Relaxed surfaces of ReRh2Pt (P4/mmm)

Miller indices refer to the conventional cell with roughly a = 2.7 Å, c = 7.8 Å. A slab's termination, or an adsorbate's site, needn't be the most stable one. Unless it was free, the lattice is the bulk crystal's, which may come from another functional.

A (102) slab (4 Pt, 4 Re and 8 Rh atoms), relaxed in r2SCAN:
16
Lattice="2.7142 0 0 0 9.4811 0 0 0 21.311" pbc="T T F"
Rh 1.357 0.722 7.343
Pt 0 3.194 7.336
Rh 1.357 5.648 7.355
Re 0 7.918 7.443
Re 0 6.377 9.483
Rh 1.357 8.649 9.499
Pt 0 1.645 9.551
Rh 1.357 4.099 9.631
Rh 1.357 7.093 11.68
Pt 0 0.066 11.76
Rh 1.357 2.543 11.812
Re 0 4.815 11.828
Re 0 3.274 13.868
Rh 1.357 0.989 13.968
Rh 1.357 5.544 13.956
Pt 0 7.998 13.975

A (102) slab with O added as an adsorbate (1 O, 12 Pt, 12 Re and 24 Rh atoms), relaxed in r2SCAN with the first 24 atoms held:
49
Lattice="8.1426 0 0 0 9.4811 0 0 0 21.311" pbc="T T F"
Rh 1.357 0.722 6.093
Rh 4.071 0.722 6.093
Rh 6.785 0.722 6.093
Pt 0 3.194 6.086
Pt 2.714 3.194 6.086
Pt 5.428 3.194 6.086
Rh 1.357 5.648 6.105
Rh 4.071 5.648 6.105
Rh 6.785 5.648 6.105
Re 0 7.918 6.193
Re 2.714 7.918 6.193
Re 5.428 7.918 6.193
Re 0 6.377 8.233
Re 2.714 6.377 8.233
Re 5.428 6.377 8.233
Rh 1.357 8.649 8.249
Rh 4.071 8.649 8.249
Rh 6.785 8.649 8.249
Pt 0 1.645 8.301
Pt 2.714 1.645 8.301
Pt 5.428 1.645 8.301
Rh 1.357 4.099 8.381
Rh 4.071 4.099 8.381
Rh 6.785 4.099 8.381
Rh 1.357 7.1 10.419
Rh 4.068 7.097 10.429
Rh 6.788 7.097 10.429
Pt 0.005 0.078 10.509
Pt 2.709 0.078 10.509
Pt 5.428 0.064 10.482
Rh 1.357 2.537 10.566
Rh 4.057 2.544 10.584
Rh 6.8 2.544 10.584
Re 0.008 4.806 10.585
Re 2.706 4.806 10.585
Re 5.428 4.809 10.575
Re 5.428 3.292 12.636
Rh 4.109 0.963 12.692
Rh 6.748 0.963 12.692
Re 2.793 3.342 12.681
Re 8.063 3.342 12.681
Rh 1.357 5.637 12.676
Rh 4.08 5.571 12.698
Rh 6.777 5.571 12.698
Pt 2.719 8.017 12.727
Pt 5.428 8.009 12.722
Pt 8.137 8.017 12.727
Rh 1.357 0.898 12.751
O 1.357 2.695 13.857

A (102) slab with O added as an adsorbate (1 O, 12 Pt, 12 Re and 24 Rh atoms), relaxed in r2SCAN with the first 24 atoms held:
49
Lattice="8.1426 0 0 0 9.4811 0 0 0 21.311" pbc="T T F"
Rh 1.357 0.722 6.093
Rh 4.071 0.722 6.093
Rh 6.785 0.722 6.093
Pt 0 3.194 6.086
Pt 2.714 3.194 6.086
Pt 5.428 3.194 6.086
Rh 1.357 5.648 6.105
Rh 4.071 5.648 6.105
Rh 6.785 5.648 6.105
Re 0 7.918 6.193
Re 2.714 7.918 6.193
Re 5.428 7.918 6.193
Re 0 6.377 8.233
Re 2.714 6.377 8.233
Re 5.428 6.377 8.233
Rh 1.357 8.649 8.249
Rh 4.071 8.649 8.249
Rh 6.785 8.649 8.249
Pt 0 1.645 8.301
Pt 2.714 1.645 8.301
Pt 5.428 1.645 8.301
Rh 1.357 4.099 8.381
Rh 4.071 4.099 8.381
Rh 6.785 4.099 8.381
Rh 1.361 7.102 10.424
Rh 4.071 7.094 10.42
Rh 6.782 7.102 10.424
Pt 0 0.089 10.499
Pt 2.714 0.081 10.502
Pt 5.429 0.081 10.502
Re 0 4.841 10.531
Rh 1.321 2.561 10.586
Rh 4.071 2.55 10.571
Rh 6.821 2.561 10.586
Re 2.703 4.805 10.571
Re 5.439 4.805 10.571
Re 2.729 3.294 12.612
Re 5.414 3.294 12.612
Rh 1.34 0.99 12.699
Rh 4.071 0.981 12.707
Rh 6.802 0.99 12.699
Rh 1.349 5.547 12.686
Rh 6.794 5.547 12.686
Rh 4.071 5.559 12.678
Pt 0 7.999 12.712
Pt 2.712 8 12.715
Pt 5.431 8 12.715
Re 0 3.249 13.174
O 0 3.278 14.854

A (102) slab with CO added as an adsorbate (1 C, 1 O, 12 Pt, 12 Re and 24 Rh atoms), relaxed in r2SCAN with the first 24 atoms held:
50
Lattice="8.1426 0 0 0 9.4811 0 0 0 21.311" pbc="T T F"
Rh 1.357 0.722 6.093
Rh 4.071 0.722 6.093
Rh 6.785 0.722 6.093
Pt 0 3.194 6.086
Pt 2.714 3.194 6.086
Pt 5.428 3.194 6.086
Rh 1.357 5.648 6.105
Rh 4.071 5.648 6.105
Rh 6.785 5.648 6.105
Re 0 7.918 6.193
Re 2.714 7.918 6.193
Re 5.428 7.918 6.193
Re 0 6.377 8.233
Re 2.714 6.377 8.233
Re 5.428 6.377 8.233
Rh 1.357 8.649 8.249
Rh 4.071 8.649 8.249
Rh 6.785 8.649 8.249
Pt 0 1.645 8.301
Pt 2.714 1.645 8.301
Pt 5.428 1.645 8.301
Rh 1.357 4.099 8.381
Rh 4.071 4.099 8.381
Rh 6.785 4.099 8.381
Rh 1.357 7.097 10.428
Rh 4.069 7.098 10.432
Rh 6.788 7.098 10.432
Pt 0.011 0.079 10.531
Pt 2.703 0.079 10.531
Pt 5.428 0.062 10.506
Rh 1.357 2.52 10.561
Rh 4.067 2.541 10.563
Rh 6.789 2.541 10.563
Re 0.002 4.803 10.586
Re 2.712 4.803 10.586
Re 5.428 4.81 10.575
Re 2.722 3.294 12.625
Re 5.428 3.273 12.616
Re 8.135 3.294 12.625
Rh 4.096 0.996 12.716
Rh 6.76 0.996 12.716
Rh 1.357 5.547 12.706
Rh 4.071 5.542 12.704
Rh 6.786 5.542 12.704
Pt 2.715 7.982 12.723
Pt 5.428 7.997 12.721
Pt 8.141 7.982 12.723
Rh 1.357 0.947 12.949
C 1.357 1.008 14.764
O 1.357 1.05 15.91

A (102) slab with CO added as an adsorbate (1 C, 1 O, 12 Pt, 12 Re and 24 Rh atoms), relaxed in r2SCAN with the first 24 atoms held:
50
Lattice="8.1426 0 0 0 9.4811 0 0 0 21.311" pbc="T T F"
Rh 1.357 0.722 6.093
Rh 4.071 0.722 6.093
Rh 6.785 0.722 6.093
Pt 0 3.194 6.086
Pt 2.714 3.194 6.086
Pt 5.428 3.194 6.086
Rh 1.357 5.648 6.105
Rh 4.071 5.648 6.105
Rh 6.785 5.648 6.105
Re 0 7.918 6.193
Re 2.714 7.918 6.193
Re 5.428 7.918 6.193
Re 0 6.377 8.233
Re 2.714 6.377 8.233
Re 5.428 6.377 8.233
Rh 1.357 8.649 8.249
Rh 4.071 8.649 8.249
Rh 6.785 8.649 8.249
Pt 0 1.645 8.301
Pt 2.714 1.645 8.301
Pt 5.428 1.645 8.301
Rh 1.357 4.099 8.381
Rh 4.071 4.099 8.381
Rh 6.785 4.099 8.381
Rh 1.357 7.105 10.425
Rh 4.071 7.106 10.429
Rh 6.785 7.105 10.425
Pt 0 0.085 10.518
Pt 2.705 0.075 10.514
Pt 5.438 0.075 10.515
Rh 1.352 2.547 10.573
Rh 4.071 2.548 10.561
Rh 6.79 2.547 10.573
Re 0 4.816 10.586
Re 2.718 4.819 10.577
Re 5.425 4.819 10.577
Re 0 3.341 12.64
Re 2.723 3.296 12.621
Re 5.419 3.296 12.621
Rh 4.07 1.009 12.718
Rh 1.363 5.563 12.701
Rh 4.071 5.556 12.708
Rh 6.779 5.563 12.701
Pt 0 7.97 12.71
Pt 2.717 8.011 12.72
Pt 5.424 8.011 12.72
Rh 1.385 0.983 12.839
Rh 6.755 0.983 12.84
C 0.001 1.208 14.256
O 0.001 1.285 15.426

A (102) slab with CO added as an adsorbate (1 C, 1 O, 12 Pt, 12 Re and 24 Rh atoms), relaxed in r2SCAN with the first 24 atoms held:
50
Lattice="8.1426 0 0 0 9.4811 0 0 0 21.311" pbc="T T F"
Rh 1.357 0.722 6.093
Rh 4.071 0.722 6.093
Rh 6.785 0.722 6.093
Pt 0 3.194 6.086
Pt 2.714 3.194 6.086
Pt 5.428 3.194 6.086
Rh 1.357 5.648 6.105
Rh 4.071 5.648 6.105
Rh 6.785 5.648 6.105
Re 0 7.918 6.193
Re 2.714 7.918 6.193
Re 5.428 7.918 6.193
Re 0 6.377 8.233
Re 2.714 6.377 8.233
Re 5.428 6.377 8.233
Rh 1.357 8.649 8.249
Rh 4.071 8.649 8.249
Rh 6.785 8.649 8.249
Pt 0 1.645 8.301
Pt 2.714 1.645 8.301
Pt 5.428 1.645 8.301
Rh 1.357 4.099 8.381
Rh 4.071 4.099 8.381
Rh 6.785 4.099 8.381
Rh 1.356 7.109 10.431
Rh 4.071 7.101 10.427
Rh 6.787 7.109 10.431
Pt 0 0.08 10.51
Pt 2.708 0.07 10.512
Pt 5.434 0.07 10.512
Rh 1.349 2.55 10.568
Rh 4.071 2.546 10.562
Rh 6.793 2.55 10.567
Re 0 4.82 10.59
Re 2.714 4.816 10.58
Re 5.428 4.816 10.58
Re 0 3.319 12.628
Re 2.714 3.283 12.621
Re 5.428 3.283 12.621
Rh 4.071 1.009 12.717
Rh 4.071 5.542 12.709
Rh 1.36 5.558 12.709
Rh 6.783 5.558 12.709
Pt 2.736 7.989 12.716
Pt 5.406 7.989 12.716
Rh 1.392 0.971 12.794
Rh 6.75 0.971 12.794
Pt 0 7.993 12.784
C 0.002 0.267 14.126
O 0.001 0.191 15.302
